Relaxed point defects in K2Cu2TiS4 (P42/mcm)

Each is one defect in a periodic cell, named by the atoms that it adds and removes. Nearby atoms may have rearranged, and its site needn't be the most stable one. Unless it was free, the lattice is the bulk crystal's, which may come from another functional.

One S vacancy (Cu16K16S31Ti8, charge +2), relaxed in r2SCAN:
71
Lattice="11.0639 0 0 0 11.0639 0 0 0 12.8646" pbc="T T T"
S 9.725 1.253 1.898
S 6.85 4.186 1.942
S 4.187 6.848 1.943
S 1.254 9.726 1.898
S 4.181 1.266 1.966
S 1.266 4.179 1.967
S 9.746 6.928 2.011
S 6.929 9.744 2.009
Cu 10.678 2.957 2.917
Cu 2.957 10.679 2.917
Ti 0.074 0.074 3.156
Cu 5.53 2.743 3.233
Cu 2.745 5.527 3.233
Ti 5.512 5.51 3.223
Cu 8.289 5.543 3.207
Cu 5.547 8.286 3.207
Cu 8.356 0.015 3.299
Ti 11.059 5.577 3.272
Cu 0.019 8.356 3.299
Ti 5.578 11.058 3.27
S 6.884 1.344 4.534
S 4.17 4.167 4.49
S 9.703 4.2 4.515
S 6.849 6.846 4.498
S 1.347 6.881 4.535
S 4.202 9.701 4.513
S 9.936 9.934 4.587
K 4.183 1.463 6.533
K 6.932 4.138 6.469
K 1.463 4.182 6.533
K 4.138 6.932 6.47
K 9.598 6.966 6.501
K 6.966 9.598 6.499
K 9.49 1.506 6.607
K 1.506 9.488 6.605
S 1.315 1.314 8.249
S 6.857 1.335 8.393
S 4.205 4.205 8.374
S 9.733 4.22 8.365
S 1.335 6.854 8.395
S 6.862 6.862 8.375
S 4.22 9.733 8.364
S 9.721 9.719 8.361
Ti 0.001 0 9.6
Cu 2.76 0.019 9.594
Cu 0.017 2.758 9.594
Ti 5.53 -0.001 9.662
Cu 5.522 2.77 9.663
Ti 0 5.528 9.663
Cu 2.771 5.519 9.663
Ti 5.534 5.533 9.658
Cu 8.295 5.539 9.653
Cu 5.539 8.295 9.653
Cu 11.056 8.296 9.656
Cu 8.298 11.056 9.656
S 4.181 1.327 10.92
S 9.758 1.33 10.897
S 1.326 4.179 10.92
S 6.859 4.204 10.935
S 4.204 6.858 10.935
S 9.737 6.858 10.942
S 6.86 9.736 10.942
S 1.332 9.757 10.896
K 1.464 1.464 12.741
K 9.586 4.146 12.747
K 4.146 9.587 12.746
K 9.591 9.591 12.743
K 6.925 1.441 12.814
K 4.105 4.105 12.83
K 1.443 6.925 12.815
K 6.948 6.947 12.854

One S vacancy (Cu16K16S31Ti8, charge +1, atomic moments summing to 0.7 μB), relaxed in r2SCAN:
71
Lattice="11.0639 0 0 0 11.0639 0 0 0 12.8646" pbc="T T T"
K 6.959 6.958 0.017
S 9.684 1.314 1.884
S 6.848 4.193 1.944
S 4.195 6.845 1.945
S 1.315 9.684 1.885
S 4.201 1.283 1.954
S 1.283 4.198 1.954
S 9.743 6.911 2
S 6.912 9.741 2
Cu 10.735 2.943 2.947
Cu 2.944 10.736 2.947
Ti 0.005 0.004 3.097
Cu 5.532 2.75 3.238
Cu 2.752 5.529 3.238
Ti 5.514 5.512 3.232
Cu 8.285 5.545 3.215
Cu 5.549 8.282 3.215
Cu 8.327 0.022 3.3
Ti 0 5.569 3.265
Cu 0.026 8.326 3.301
Ti 5.571 11.062 3.265
S 6.873 1.346 4.542
S 4.173 4.17 4.502
S 9.714 4.207 4.516
S 6.845 6.841 4.516
S 1.349 6.871 4.542
S 4.209 9.712 4.515
S 9.869 9.867 4.589
K 4.17 1.448 6.495
K 9.532 1.479 6.517
K 6.947 4.124 6.456
K 1.45 4.169 6.494
K 4.125 6.946 6.456
K 9.604 6.982 6.467
K 1.48 9.531 6.517
K 6.983 9.604 6.466
S 1.317 1.317 8.263
S 6.862 1.332 8.386
S 4.206 4.205 8.372
S 9.734 4.219 8.362
S 1.332 6.861 8.386
S 6.862 6.861 8.376
S 4.219 9.734 8.362
S 9.726 9.725 8.37
Ti 0.004 0.003 9.611
Cu 2.763 0.017 9.599
Cu 0.016 2.762 9.599
Ti 5.533 0 9.658
Cu 5.527 2.769 9.658
Ti 0 5.532 9.658
Cu 2.769 5.526 9.658
Ti 5.533 5.533 9.657
Cu 8.296 5.537 9.653
Cu 5.538 8.296 9.653
Cu 11.061 8.3 9.659
Cu 8.301 11.06 9.659
S 4.188 1.326 10.92
S 9.759 1.334 10.901
S 1.326 4.187 10.92
S 6.858 4.206 10.937
S 4.206 6.858 10.937
S 9.739 6.858 10.941
S 6.858 9.738 10.941
S 1.335 9.759 10.901
K 6.936 1.435 12.842
K 1.451 1.45 12.8
K 9.593 4.137 12.793
K 1.436 6.935 12.843
K 4.138 9.592 12.792
K 9.603 9.603 12.803
K 4.098 4.098 12.854

One S vacancy (Cu16K16S31Ti8, charge -1, atomic moments summing to 0.7 μB), loosely relaxed in r2SCAN:
71
Lattice="11.0639 0 0 0 11.0639 0 0 0 12.8646" pbc="T T T"
K 6.967 1.424 0.045
K 4.077 4.076 0.046
K 9.645 4.066 0.048
K 1.426 6.963 0.047
K 6.974 6.974 0.041
K 4.065 9.646 0.047
K 9.638 9.634 0.011
K 1.412 1.414 0.057
S 9.696 1.331 1.83
S 1.333 9.699 1.831
S 9.729 6.839 1.943
S 6.838 9.726 1.942
S 4.136 1.343 2.003
S 1.343 4.131 2.009
S 6.841 4.201 1.951
S 4.202 6.839 1.952
Ti 0.036 0.04 3.145
Ti 5.511 -0.001 3.221
Cu 8.309 0.012 3.197
Cu 5.516 2.764 3.24
Ti 0.001 5.511 3.222
Cu 2.766 5.511 3.24
Ti 5.529 5.527 3.247
Cu 8.306 5.5 3.239
Cu 0.018 8.311 3.197
Cu 5.5 8.304 3.239
Cu 2.684 0.063 3.306
Cu 0.075 2.678 3.327
S 6.863 1.323 4.498
S 4.208 4.205 4.543
S 9.775 4.15 4.511
S 1.326 6.862 4.498
S 6.865 6.863 4.508
S 4.15 9.772 4.509
S 9.799 9.799 4.535
K 4.094 1.42 6.385
K 9.619 1.441 6.363
K 1.423 4.095 6.384
K 6.991 4.086 6.41
K 4.088 6.989 6.412
K 9.645 6.986 6.383
K 1.44 9.618 6.363
K 6.987 9.643 6.383
S 1.326 1.325 8.28
S 9.73 9.729 8.349
S 6.853 1.335 8.362
S 4.21 4.21 8.365
S 9.737 4.215 8.356
S 1.336 6.853 8.362
S 6.86 6.861 8.37
S 4.215 9.738 8.356
Ti 0.005 0.004 9.602
Cu 2.766 0.018 9.605
Ti 5.531 0.005 9.645
Cu 8.299 0.003 9.632
Cu 0.018 2.765 9.603
Ti 0.005 5.53 9.646
Cu 0.003 8.298 9.632
Cu 5.529 2.771 9.654
Cu 2.771 5.528 9.653
Ti 5.535 5.534 9.656
Cu 8.302 5.536 9.651
Cu 5.534 8.301 9.653
S 4.196 1.327 10.925
S 9.754 1.333 10.885
S 1.328 4.194 10.925
S 6.859 4.209 10.941
S 4.209 6.858 10.942
S 9.748 6.857 10.931
S 6.857 9.748 10.931
S 1.334 9.753 10.885

One Cu vacancy (Cu15K16S32Ti8, charge -1), relaxed in r2SCAN:
71
Lattice="11.0639 0 0 0 11.0639 0 0 0 12.8646" pbc="T T T"
K 6.988 1.424 0.032
K 4.08 4.104 0.032
K 1.421 6.979 0.025
K 6.99 6.954 0.013
K 4.077 9.639 0.013
K 9.645 9.614 0.023
K 1.395 1.47 0.103
K 9.672 4.061 0.104
S 9.697 1.227 1.871
S 4.203 1.312 1.944
S 6.867 4.214 1.944
S 1.373 4.3 1.868
S 4.234 6.876 1.915
S 9.739 6.856 1.937
S 1.329 9.737 1.939
S 6.837 9.716 1.914
Ti 0.001 0.042 3.216
Cu 5.536 2.762 3.217
Ti 0.003 5.485 3.212
Ti 5.535 5.542 3.216
Cu 2.771 5.569 3.179
Cu 0.003 8.295 3.218
Cu 5.538 8.294 3.215
Ti 5.535 11.048 3.216
Cu 8.298 11.025 3.182
Cu 8.3 5.567 3.251
Cu 2.769 11.023 3.252
S 6.869 1.314 4.486
S 4.2 4.211 4.484
S 1.331 6.856 4.493
S 6.839 6.875 4.517
S 4.232 9.713 4.514
S 9.738 9.733 4.492
S 1.37 1.229 4.559
S 9.699 4.298 4.559
K 9.67 1.471 6.329
K 1.398 4.057 6.328
K 4.076 1.424 6.397
K 6.99 4.102 6.398
K 4.076 6.954 6.417
K 9.644 6.98 6.408
K 1.422 9.613 6.406
K 6.992 9.636 6.416
S 1.332 1.334 8.37
S 6.858 1.332 8.356
S 4.207 4.199 8.357
S 9.734 4.198 8.37
S 1.328 6.853 8.366
S 6.863 6.857 8.368
S 4.203 9.738 8.369
S 9.737 9.742 8.366
Ti 0.001 0.008 9.646
Ti 5.533 0.005 9.646
Cu 8.298 0.011 9.64
Cu 0.001 2.765 9.646
Cu 5.534 2.765 9.646
Ti 0.001 5.523 9.646
Cu 2.768 5.522 9.64
Ti 5.533 5.526 9.646
Cu 0.001 8.297 9.646
Cu 5.534 8.297 9.646
Cu 2.768 0.009 9.652
Cu 8.298 5.522 9.651
S 4.21 1.329 10.937
S 9.737 1.331 10.926
S 1.329 4.2 10.925
S 6.856 4.202 10.938
S 4.206 6.854 10.926
S 9.74 6.85 10.929
S 1.326 9.745 10.929
S 6.86 9.741 10.926

One Ti vacancy (Cu16K16S32Ti7, charge -4), loosely relaxed in r2SCAN:
71
Lattice="11.0639 0 0 0 11.0639 0 0 0 12.8646" pbc="T T T"
K 7.024 1.396 0.095
K 4.05 4.049 0.053
K 9.668 4.043 0.095
K 1.399 7.026 0.095
K 7.015 7.014 0.053
K 4.041 9.665 0.096
K 1.265 1.262 0.465
K 9.804 9.803 0.463
S 4.236 1.337 1.919
S 9.568 1.505 1.868
S 1.339 4.233 1.918
S 6.844 4.222 1.92
S 4.224 6.841 1.921
S 9.729 6.835 1.919
S 1.504 9.567 1.875
S 6.838 9.727 1.918
Cu 2.673 0.007 3.215
Ti 5.539 -0.001 3.214
Cu 8.415 0.005 3.216
Cu 0.003 2.67 3.216
Cu 5.537 2.768 3.219
Ti 0.002 5.535 3.215
Cu 2.77 5.534 3.22
Ti 5.534 5.531 3.224
Cu 8.298 5.531 3.217
Cu 5.535 8.295 3.216
Cu 11.061 8.409 3.216
S 6.846 1.335 4.508
S 4.217 4.213 4.514
S 9.73 4.225 4.508
S 1.338 6.841 4.51
S 6.851 6.847 4.514
S 4.23 9.728 4.508
S 1.502 1.502 4.553
S 9.562 9.563 4.557
K 9.804 1.262 5.968
K 1.265 9.8 5.961
K 4.041 1.399 6.335
K 1.404 4.038 6.337
K 9.664 7.023 6.337
K 7.026 9.66 6.338
K 7.02 4.043 6.381
K 4.046 7.017 6.382
S 1.328 1.33 8.368
S 6.859 1.33 8.364
S 4.207 4.207 8.363
S 9.734 4.205 8.365
S 1.329 6.861 8.365
S 6.856 6.856 8.363
S 4.202 9.734 8.365
S 9.733 9.736 8.367
Ti -0.001 0 9.643
Cu 2.764 0.002 9.645
Ti 5.532 0 9.646
Cu 8.299 0.002 9.644
Cu 5.531 2.763 9.647
Cu 11.062 2.764 9.645
Ti 0 5.532 9.646
Cu 2.763 5.534 9.646
Ti 5.532 5.531 9.646
Cu 8.301 5.533 9.647
Cu 5.531 8.301 9.646
Cu 11.062 8.3 9.644
S 4.206 1.327 10.93
S 9.737 1.326 10.923
S 1.328 4.205 10.928
S 6.854 4.21 10.933
S 4.211 6.854 10.934
S 9.736 6.858 10.929
S 1.325 9.739 10.923
S 6.859 9.736 10.927

One Ti vacancy (Cu16K16S32Ti7, charge -3, atomic moments summing to 0.8 μB), relaxed in r2SCAN:
71
Lattice="11.0639 0 0 0 11.0639 0 0 0 12.8646" pbc="T T T"
K 4.052 4.05 0.03
K 7.014 7.014 0.031
K 7.017 1.41 0.069
K 9.656 4.048 0.069
K 1.413 7.017 0.069
K 4.048 9.653 0.068
K 1.263 1.261 0.394
K 9.804 9.803 0.394
S 4.211 1.329 1.932
S 9.568 1.498 1.891
S 1.33 4.209 1.932
S 6.844 4.223 1.927
S 4.225 6.843 1.927
S 9.738 6.854 1.931
S 1.499 9.568 1.891
S 6.855 9.737 1.931
Cu 2.624 0.03 3.214
Ti 5.533 0.001 3.215
Cu 0.031 2.622 3.214
Cu 5.533 2.768 3.218
Ti 0.002 5.532 3.215
Cu 2.771 5.53 3.218
Ti 5.534 5.532 3.225
Cu 8.299 5.534 3.219
Cu 5.537 8.297 3.219
Cu 11.039 8.441 3.215
Cu 8.443 11.037 3.214
S 6.845 1.331 4.499
S 1.409 1.407 4.547
S 4.211 4.208 4.512
S 9.736 4.22 4.499
S 1.333 6.844 4.499
S 6.858 6.855 4.513
S 4.221 9.733 4.498
S 9.658 9.657 4.544
K 9.76 1.306 6.1
K 1.308 9.758 6.097
K 4.034 1.402 6.351
K 1.404 4.031 6.351
K 7.01 4.055 6.396
K 4.056 7.008 6.397
K 9.664 7.03 6.351
K 7.032 9.661 6.352
S 1.331 1.332 8.366
S 6.86 1.33 8.357
S 4.206 4.206 8.357
S 9.735 4.206 8.358
S 1.329 6.862 8.358
S 6.859 6.859 8.357
S 4.203 9.736 8.358
S 9.733 9.735 8.366
Ti 0.001 0.001 9.639
Cu 2.766 0.003 9.642
Ti 5.533 0.001 9.641
Cu 8.3 0.003 9.642
Cu -0.001 2.766 9.642
Cu 5.532 2.763 9.643
Ti 0.001 5.533 9.641
Cu 2.764 5.533 9.642
Ti 5.533 5.532 9.639
Cu 8.303 5.535 9.643
Cu 0 8.3 9.642
Cu 5.534 8.302 9.642
S 4.208 1.327 10.928
S 9.74 1.326 10.919
S 1.326 4.208 10.927
S 6.854 4.212 10.929
S 4.212 6.854 10.929
S 9.74 6.858 10.928
S 1.326 9.74 10.918
S 6.859 9.739 10.927

One interstitial S atom (Cu16K16S33Ti8, charge -2), relaxed in r2SCAN:
73
Lattice="11.0639 0 0 0 11.0639 0 0 0 12.8646" pbc="T T T"
K 6.993 1.463 0.031
K 4.041 4.145 0.017
K 9.6 4.073 0.027
K 6.918 7.024 0.018
K 1.338 7.096 0.131
K 3.965 9.729 0.127
S 0.991 10.07 0.86
S 9.806 1.252 1.814
S 6.789 4.273 1.847
S 1.345 4.154 1.886
S 6.906 9.716 1.885
S 4.263 1.335 1.976
S 9.727 6.8 1.973
S 4.159 6.903 2.038
Ti 0.302 10.759 3.041
Cu 8.436 0.005 3.122
Cu 11.048 2.626 3.123
Ti 5.714 0.061 3.206
Cu 5.579 2.805 3.196
Ti 11 5.348 3.205
Cu 8.257 5.484 3.192
Ti 5.509 5.552 3.235
Cu 2.728 5.451 3.266
Cu 5.611 8.333 3.268
Cu 3.037 0.084 3.489
Cu 10.978 8.026 3.488
S 1.913 9.149 3.516
S 7.038 1.444 4.406
S 9.616 4.027 4.406
S 1.336 1.334 4.458
S 4.23 4.182 4.519
S 6.88 6.831 4.517
S 9.729 9.725 4.459
S 1.177 6.442 4.713
S 4.621 9.886 4.715
K 9.684 1.38 6.226
K 3.998 7.067 6.313
K 4.101 1.495 6.384
K 1.374 3.952 6.421
K 6.962 4.105 6.409
K 9.571 6.969 6.384
K 7.115 9.693 6.426
K 1.355 9.711 6.468
S 1.272 1.439 8.278
S 6.782 1.413 8.313
S 4.139 4.289 8.337
S 9.659 4.289 8.314
S 1.267 6.907 8.323
S 6.782 6.931 8.336
S 4.158 9.807 8.325
S 9.634 9.797 8.279
Cu 2.718 0.105 9.538
Ti 10.995 0.076 9.522
Cu 10.975 8.352 9.534
Ti 5.458 0.084 9.605
Cu 8.223 0.079 9.573
Cu 5.465 2.845 9.616
Cu 10.995 2.851 9.573
Cu 2.707 5.617 9.627
Ti 5.463 5.609 9.625
Cu 8.228 5.609 9.616
Ti 10.989 5.612 9.605
Cu 5.453 8.365 9.624
S 1.273 9.801 10.676
S 9.667 1.405 10.827
S 4.138 1.411 10.892
S 1.251 4.298 10.879
S 6.793 4.28 10.903
S 4.144 6.928 10.93
S 9.664 6.935 10.89
S 6.772 9.821 10.877
K 1.326 1.68 12.682
K 9.385 9.736 12.676

One interstitial S atom (Cu16K16S33Ti8, charge -1, atomic moments summing to 0.7 μB), loosely relaxed in r2SCAN:
73
Lattice="11.0639 0 0 0 11.0639 0 0 0 12.8646" pbc="T T T"
K 6.963 1.469 0.014
K 9.597 4.105 0.014
K 4.062 4.152 0.023
K 6.914 7.004 0.023
K 1.348 7.058 0.052
K 4.009 9.719 0.051
S 0.99 10.076 0.844
S 9.795 1.271 1.81
S 1.347 4.18 1.918
S 6.828 4.238 1.885
S 6.887 9.719 1.918
S 4.235 1.306 2.001
S 9.76 6.83 2.001
S 4.196 6.869 2.012
S 1.839 9.227 2.937
Ti 0.179 10.887 3.044
Cu 8.394 0.034 3.127
Cu 11.033 2.672 3.127
Ti 5.655 0.022 3.241
Cu 5.572 2.776 3.209
Ti 11.044 5.411 3.241
Ti 5.536 5.529 3.244
Cu 8.291 5.492 3.209
Cu 2.761 5.478 3.268
Cu 5.588 8.305 3.268
Cu 2.969 0.072 3.516
Cu 10.994 8.097 3.516
S 6.995 1.395 4.439
S 9.672 4.07 4.44
S 1.301 1.323 4.461
S 4.233 4.176 4.521
S 6.89 6.832 4.519
S 9.743 9.765 4.46
S 1.26 6.579 4.699
S 4.487 9.806 4.699
K 9.656 1.41 6.3
K 4.094 1.496 6.408
K 1.384 4.01 6.445
K 6.964 4.103 6.428
K 4.068 6.999 6.397
K 9.569 6.973 6.407
K 1.411 9.655 6.357
K 7.057 9.683 6.445
S 1.277 1.42 8.274
S 6.79 1.405 8.324
S 9.662 4.277 8.324
S 1.27 6.907 8.327
S 4.159 9.797 8.328
S 9.648 9.79 8.274
S 4.15 4.274 8.359
S 6.794 6.916 8.358
Cu 2.72 0.092 9.545
Ti 10.999 0.068 9.525
Cu 10.976 8.346 9.545
Ti 5.461 0.075 9.608
Cu 8.23 0.065 9.577
Cu 5.48 2.832 9.638
Cu 11.001 2.837 9.577
Cu 2.71 5.612 9.632
Ti 5.47 5.597 9.648
Cu 8.235 5.587 9.638
Ti 10.992 5.605 9.607
Cu 5.457 8.356 9.631
S 1.272 9.795 10.701
S 9.679 1.388 10.841
S 4.14 1.398 10.902
S 1.254 4.292 10.886
S 6.797 4.269 10.93
S 4.144 6.924 10.937
S 9.67 6.926 10.902
S 6.776 9.813 10.885
K 1.378 1.711 12.669
K 9.356 9.688 12.67

One interstitial K atom (Cu16K17S32Ti8, charge +1), relaxed in r2SCAN:
73
Lattice="11.0639 0 0 0 11.0639 0 0 0 12.8646" pbc="T T T"
S 4.638 1.39 1.588
S 1.375 4.597 1.616
S 9.696 1.295 1.924
S 6.961 4.309 1.885
S 9.735 6.877 1.912
S 4.298 6.961 1.883
S 1.287 9.708 1.919
S 6.882 9.727 1.911
Ti 5.569 0.042 3.132
K 2.526 2.487 3.051
Cu 5.76 2.808 3.118
Ti 0.037 5.564 3.148
Cu 2.81 5.738 3.124
Ti 5.603 5.61 3.162
Cu 8.344 5.597 3.219
Cu 5.59 8.346 3.212
Cu 11.03 8.256 3.212
Ti 10.917 10.927 3.206
Cu 8.253 11.024 3.212
Cu 10.485 2.453 3.648
Cu 2.439 10.465 3.654
S 9.589 9.59 4.44
S 6.879 1.329 4.483
S 4.282 4.297 4.462
S 1.332 6.881 4.483
S 6.9 6.906 4.496
S 4.299 9.779 4.542
S 9.767 4.298 4.552
S 0.983 0.989 4.826
K 6.969 4.12 6.412
K 4.116 6.976 6.415
K 4.121 1.4 6.526
K 1.4 4.121 6.52
K 9.607 6.959 6.461
K 6.955 9.609 6.458
K 9.489 1.38 6.616
K 1.377 9.49 6.617
S 4.198 4.2 8.314
S 6.859 6.859 8.335
S 4.188 9.712 8.348
S 1.313 1.309 8.363
S 6.842 1.312 8.364
S 9.716 4.189 8.351
S 1.309 6.841 8.365
S 9.699 9.698 8.362
Cu 11.045 2.746 9.619
Cu 5.508 2.761 9.609
Cu 2.761 5.51 9.611
Ti 5.526 5.527 9.602
Cu 8.284 5.527 9.618
Ti 11.045 5.508 9.638
Cu 5.526 8.283 9.616
Cu 11.023 8.268 9.643
Cu 2.746 11.038 9.62
Ti 5.508 11.044 9.632
Cu 8.27 11.023 9.642
Ti 11.042 11.037 9.617
S 4.173 1.322 10.873
S 9.727 1.302 10.901
S 1.325 4.175 10.878
S 6.848 4.199 10.882
S 9.717 6.832 10.924
S 4.198 6.851 10.884
S 1.303 9.72 10.904
S 6.832 9.717 10.92
K 1.421 1.422 12.67
K 7.108 1.467 12.673
K 4.168 4.168 12.739
K 1.466 7.094 12.703
K 9.659 4.137 12.821
K 6.98 6.982 12.78
K 9.592 9.592 12.805
K 4.134 9.657 12.818

One interstitial Ti atom (Cu16K16S32Ti9, charge +4), relaxed in r2SCAN:
73
Lattice="11.0639 0 0 0 11.0639 0 0 0 12.8646" pbc="T T T"
S 9.731 1.327 1.891
S 4.123 1.411 1.9
S 1.416 4.117 1.899
S 6.873 4.198 1.892
S 9.785 6.813 1.928
S 4.205 6.867 1.89
S 1.335 9.726 1.893
S 6.819 9.778 1.927
Ti 5.552 5.546 3.115
Ti 11.051 11.046 3.116
Cu 8.299 0.016 3.181
Ti 2.769 2.765 3.184
Cu 5.642 2.766 3.181
Cu 10.962 2.763 3.177
Cu 8.305 5.509 3.182
Cu 2.771 5.635 3.178
Cu 0.026 8.292 3.183
Cu 5.516 8.298 3.181
Cu 2.769 10.959 3.179
Ti 5.545 11.052 3.248
Ti 11.059 5.539 3.25
S 6.829 6.822 4.43
S 9.775 9.768 4.43
S 6.872 1.333 4.471
S 1.413 1.408 4.453
S 4.126 4.12 4.454
S 9.732 4.192 4.471
S 1.342 6.865 4.471
S 4.199 9.725 4.47
K 4.085 7.016 6.549
K 9.602 6.994 6.512
K 6.992 9.603 6.516
K 9.578 1.444 6.55
K 1.384 4.147 6.649
K 7.019 4.087 6.552
K 1.443 9.576 6.552
K 4.148 1.383 6.65
S 1.332 1.332 8.316
S 4.198 4.198 8.316
S 6.865 6.866 8.317
S 9.728 9.73 8.316
S 6.868 1.321 8.358
S 9.725 4.211 8.355
S 1.319 6.869 8.355
S 4.209 9.726 8.358
Cu 2.767 0.005 9.612
Cu 0.005 2.769 9.61
Cu 5.525 2.763 9.612
Cu 2.761 5.525 9.609
Ti 5.535 5.537 9.591
Ti 11.052 5.542 9.633
Cu 8.293 5.554 9.61
Cu 5.557 8.295 9.612
Cu 11.039 8.3 9.61
Cu 8.3 11.038 9.611
Ti 5.541 11.053 9.636
Ti 11.057 11.059 9.59
S 4.205 1.324 10.914
S 9.732 1.321 10.87
S 1.323 4.207 10.912
S 6.863 4.21 10.87
S 4.208 6.863 10.87
S 9.724 6.87 10.907
S 1.319 9.732 10.871
S 6.87 9.725 10.908
K 1.383 1.383 12.57
K 4.147 4.149 12.57
K 7.023 1.444 12.675
K 9.575 4.088 12.677
K 1.442 7.02 12.676
K 6.988 6.988 12.718
K 4.086 9.572 12.675
K 9.606 9.606 12.719

One interstitial Ti atom (Cu16K16S32Ti9, charge +3, atomic moments summing to 0.9 μB), relaxed in r2SCAN:
73
Lattice="11.0639 0 0 0 11.0639 0 0 0 12.8646" pbc="T T T"
S 9.721 1.328 1.875
S 4.171 1.361 1.906
S 1.368 4.165 1.906
S 6.88 4.199 1.875
S 9.778 6.818 1.927
S 4.204 6.875 1.875
S 1.333 9.717 1.875
S 6.823 9.774 1.928
Ti 5.555 5.549 3.1
Ti 11.047 11.042 3.099
Cu 8.298 0.019 3.18
Ti 2.77 2.763 3.188
Cu 5.66 2.765 3.182
Cu 10.944 2.762 3.181
Cu 8.304 5.507 3.181
Cu 2.771 5.653 3.181
Cu 0.025 8.292 3.181
Cu 5.513 8.298 3.181
Cu 2.768 10.938 3.181
Ti 11.052 5.544 3.262
Ti 5.55 11.047 3.263
S 6.833 6.828 4.427
S 9.769 9.764 4.426
S 6.88 1.331 4.487
S 1.364 1.357 4.456
S 4.175 4.168 4.456
S 9.722 4.195 4.486
S 1.337 6.874 4.486
S 4.201 9.716 4.486
K 9.59 1.441 6.522
K 7.005 4.09 6.521
K 4.09 7.005 6.522
K 9.604 6.991 6.493
K 1.441 9.59 6.522
K 6.991 9.605 6.494
K 4.134 1.397 6.622
K 1.398 4.134 6.621
S 1.327 1.327 8.321
S 4.203 4.203 8.321
S 9.726 4.21 8.349
S 1.321 6.869 8.349
S 6.866 6.866 8.317
S 9.728 9.729 8.317
S 6.868 1.321 8.35
S 4.21 9.726 8.35
Cu 5.533 2.765 9.611
Cu 11.062 2.766 9.61
Cu 2.764 5.533 9.61
Ti 5.537 5.538 9.597
Ti 11.055 5.54 9.628
Cu 8.296 5.553 9.611
Cu 5.554 8.296 9.612
Cu 11.041 8.298 9.611
Cu 8.298 11.041 9.612
Cu 2.766 11.062 9.611
Ti 5.539 11.056 9.63
Ti 11.057 11.057 9.597
S 4.206 1.325 10.904
S 9.73 1.32 10.877
S 1.324 4.207 10.904
S 6.865 4.211 10.877
S 4.21 6.865 10.877
S 9.728 6.867 10.907
S 1.32 9.729 10.876
S 6.866 9.729 10.908
K 1.398 1.398 12.605
K 4.133 4.133 12.605
K 7.006 1.439 12.703
K 9.591 4.092 12.704
K 1.439 7.005 12.704
K 6.989 6.989 12.73
K 4.092 9.59 12.703
K 9.607 9.606 12.73

S in place of one K atom (Cu16K15S33Ti8, charge +1), relaxed in r2SCAN:
72
Lattice="11.0639 0 0 0 11.0639 0 0 0 12.8646" pbc="T T T"
K 6.846 6.899 0.001
K 9.494 9.291 0.001
S 9.715 1.453 1.882
S 6.865 4.219 1.908
S 6.854 9.732 1.908
S 4.235 1.346 1.967
S 1.359 4.244 1.987
S 4.2 6.884 1.96
S 9.754 6.851 1.962
S 1.35 9.747 1.968
Cu 8.334 11.034 3.116
Ti 0.045 0.014 3.198
Cu 2.8 0.026 3.222
Ti 5.562 0.014 3.214
Cu 0.052 2.783 3.2
Cu 5.58 2.78 3.218
Ti 5.546 5.543 3.208
Cu 8.316 5.495 3.215
Cu 0.027 8.313 3.217
Cu 5.542 8.311 3.235
Ti 0.018 5.547 3.255
Cu 2.784 5.567 3.272
S 6.971 1.339 4.433
S 9.755 9.775 4.449
S 1.341 1.338 4.479
S 4.238 4.208 4.509
S 9.75 4.161 4.489
S 1.325 6.889 4.541
S 6.895 6.863 4.484
S 4.237 9.767 4.517
K 4.165 1.47 6.433
K 9.66 1.453 6.422
K 1.489 4.125 6.42
K 6.996 4.121 6.422
K 4.151 6.975 6.434
K 9.622 6.957 6.432
K 1.493 9.625 6.42
K 6.992 9.62 6.419
S 4.253 4.209 8.345
S 1.351 6.896 8.327
S 4.251 9.754 8.35
S 1.351 1.342 8.375
S 6.984 1.328 8.417
S 9.773 4.176 8.359
S 6.912 6.861 8.373
S 9.773 9.777 8.399
Cu 2.809 0.015 9.634
Ti 5.578 0.007 9.644
Cu 5.589 2.771 9.63
Ti 5.567 5.535 9.648
Cu 8.335 5.499 9.645
Ti 0.039 5.552 9.606
Cu 2.805 5.562 9.593
Cu 0.042 8.316 9.64
Cu 5.568 8.303 9.634
Ti 0.056 0.016 9.656
Cu 0.068 2.792 9.65
Cu 8.344 11.018 9.735
S 4.247 1.339 10.884
S 1.373 4.243 10.873
S 6.886 4.206 10.938
S 4.226 6.872 10.904
S 9.773 6.854 10.898
S 1.362 9.75 10.885
S 9.719 1.457 10.968
S 6.871 9.731 10.957
S 10.773 0.972 12.833
K 6.858 1.485 12.863
K 3.9 3.897 12.859
K 9.76 4.211 12.854
K 1.524 6.95 12.862
K 4.006 9.783 12.859
